Relaxed structures: Mg(0001) on LaScO3(100) (orthorhombic perovskite structure)

The metal film is strained to fit the substrate, and the learned potential PET-MAD placed it. DFT then relaxed the substrate's upper half and the film's two nearest planes, with the rest of the film rigid.

The strained film alone (40 Mg atoms), relaxed in r2SCAN+rVV10:
40
Lattice="0 5.6646 0 -16.1427 0 0 0 0 31.1465" pbc="T T F"
Mg -14.909 1.316 17.949
Mg -5.268 1.316 17.949
Mg -2.018 1.292 17.916
Mg -3.65 4.128 17.928
Mg -0.386 4.128 17.927
Mg -13.258 4.153 17.932
Mg -10.088 4.166 17.907
Mg -6.918 4.153 17.931
Mg -11.696 1.332 17.954
Mg -8.48 1.332 17.954
Mg -13.319 2.277 20.515
Mg -10.088 2.284 20.507
Mg -6.859 2.278 20.515
Mg -3.624 2.265 20.502
Mg -0.41 2.265 20.502
Mg -14.923 5.102 20.5
Mg -11.698 5.108 20.512
Mg -8.479 5.108 20.511
Mg -5.254 5.102 20.501
Mg -2.017 5.098 20.5
Mg -14.932 1.311 23.066
Mg -11.704 1.311 23.066
Mg -8.475 1.311 23.066
Mg -5.246 1.311 23.066
Mg -2.018 1.311 23.066
Mg -13.318 4.143 23.066
Mg -10.089 4.143 23.066
Mg -6.861 4.143 23.066
Mg -3.632 4.143 23.066
Mg -0.404 4.143 23.066
Mg -13.318 2.255 25.629
Mg -10.089 2.255 25.629
Mg -6.861 2.255 25.629
Mg -3.632 2.255 25.629
Mg -0.404 2.255 25.629
Mg -14.932 5.087 25.629
Mg -11.703 5.087 25.629
Mg -8.475 5.087 25.629
Mg -5.246 5.087 25.629
Mg -2.018 5.087 25.629

The substrate's slab alone (16 La, 48 O and 16 Sc atoms), relaxed in r2SCAN+rVV10:
80
Lattice="0 5.6646 0 -16.1427 0 0 0 0 31.1465" pbc="T T F"
O -16.024 0.891 5.5
O -12.227 0.891 5.501
O -7.952 0.891 5.5
O -4.155 0.891 5.501
O -14.126 3.338 6.114
O -6.054 3.338 6.114
La -10.09 0.109 6.211
La -2.018 0.109 6.211
Sc -16.042 2.668 6.434
Sc -12.209 2.668 6.433
Sc -7.97 2.668 6.434
Sc -4.138 2.668 6.433
O -10.089 2.457 6.499
O -2.018 2.457 6.499
La -14.126 5.635 6.536
La -6.055 5.635 6.536
O -11.725 4.466 7.526
O -8.454 4.466 7.526
O -3.653 4.466 7.526
O -0.382 4.466 7.526
O -15.73 1.718 8.153
O -12.518 1.719 8.154
O -7.659 1.718 8.153
O -4.447 1.719 8.154
La -10.09 2.933 8.971
La -2.019 2.933 8.971
O -14.125 5.099 9.076
O -6.054 5.099 9.076
Sc -16.12 5.636 9.234
Sc -12.13 5.636 9.233
Sc -8.049 5.636 9.234
Sc -4.059 5.636 9.233
O -10.089 0.529 9.326
O -2.018 0.529 9.326
La -14.125 2.774 9.602
La -6.054 2.774 9.602
O -11.69 3.99 10.446
O -8.489 3.99 10.446
O -3.618 3.99 10.446
O -0.418 3.99 10.446
O -15.725 1.158 10.974
O -12.525 1.158 10.974
O -7.654 1.158 10.974
O -4.453 1.158 10.974
La -10.09 5.606 11.819
La -2.019 5.606 11.819
O -14.126 3.361 12.096
O -6.054 3.361 12.096
Sc -12.085 2.803 12.186
Sc -8.095 2.803 12.186
Sc -4.013 2.803 12.186
Sc -0.024 2.803 12.186
O -10.09 2.267 12.344
O -2.019 2.267 12.344
La -14.125 0.102 12.449
La -6.053 0.102 12.449
O -8.485 4.549 13.267
O -0.414 4.549 13.267
O -11.697 4.551 13.266
O -3.626 4.551 13.266
O -15.762 1.632 13.892
O -12.49 1.633 13.892
O -7.69 1.632 13.892
O -4.419 1.633 13.892
La -10.089 2.802 14.883
La -2.017 2.802 14.883
O -14.126 5.29 14.921
O -6.054 5.29 14.921
Sc -12.006 5.5 14.986
Sc -8.174 5.5 14.986
Sc -3.935 5.5 14.986
Sc -0.102 5.5 14.986
La -14.125 2.941 15.206
La -6.054 2.941 15.206
O -10.09 0.505 15.306
O -2.018 0.505 15.306
O -11.988 3.723 15.918
O -8.191 3.723 15.918
O -3.917 3.723 15.918
O -0.119 3.723 15.918

The strained film alone (40 Mg atoms), relaxed in r2SCAN+rVV10:
40
Lattice="0 5.6646 0 -16.1427 0 0 0 0 31.1465" pbc="T T F"
Mg -15.071 0.134 18.056
Mg -11.843 0.134 18.056
Mg -8.614 0.134 18.056
Mg -5.386 0.134 18.056
Mg -2.157 0.134 18.056
Mg -13.457 2.967 18.056
Mg -10.228 2.967 18.056
Mg -7 2.967 18.056
Mg -3.771 2.967 18.056
Mg -0.543 2.967 18.056
Mg -13.456 1.091 20.634
Mg -10.227 1.091 20.634
Mg -6.999 1.091 20.634
Mg -3.77 1.091 20.634
Mg -0.541 1.091 20.634
Mg -15.07 3.923 20.634
Mg -11.841 3.923 20.634
Mg -8.613 3.923 20.634
Mg -5.384 3.923 20.634
Mg -2.156 3.923 20.634
Mg -15.071 0.136 23.211
Mg -11.842 0.136 23.211
Mg -8.614 0.136 23.211
Mg -5.385 0.136 23.211
Mg -2.156 0.136 23.211
Mg -13.456 2.969 23.211
Mg -10.228 2.969 23.211
Mg -6.999 2.969 23.211
Mg -3.771 2.969 23.211
Mg -0.542 2.969 23.211
Mg -13.456 1.08 25.774
Mg -10.228 1.08 25.774
Mg -6.999 1.08 25.774
Mg -3.771 1.08 25.774
Mg -0.542 1.08 25.774
Mg -15.071 3.913 25.774
Mg -11.842 3.913 25.774
Mg -8.614 3.913 25.774
Mg -5.385 3.913 25.774
Mg -2.156 3.913 25.774
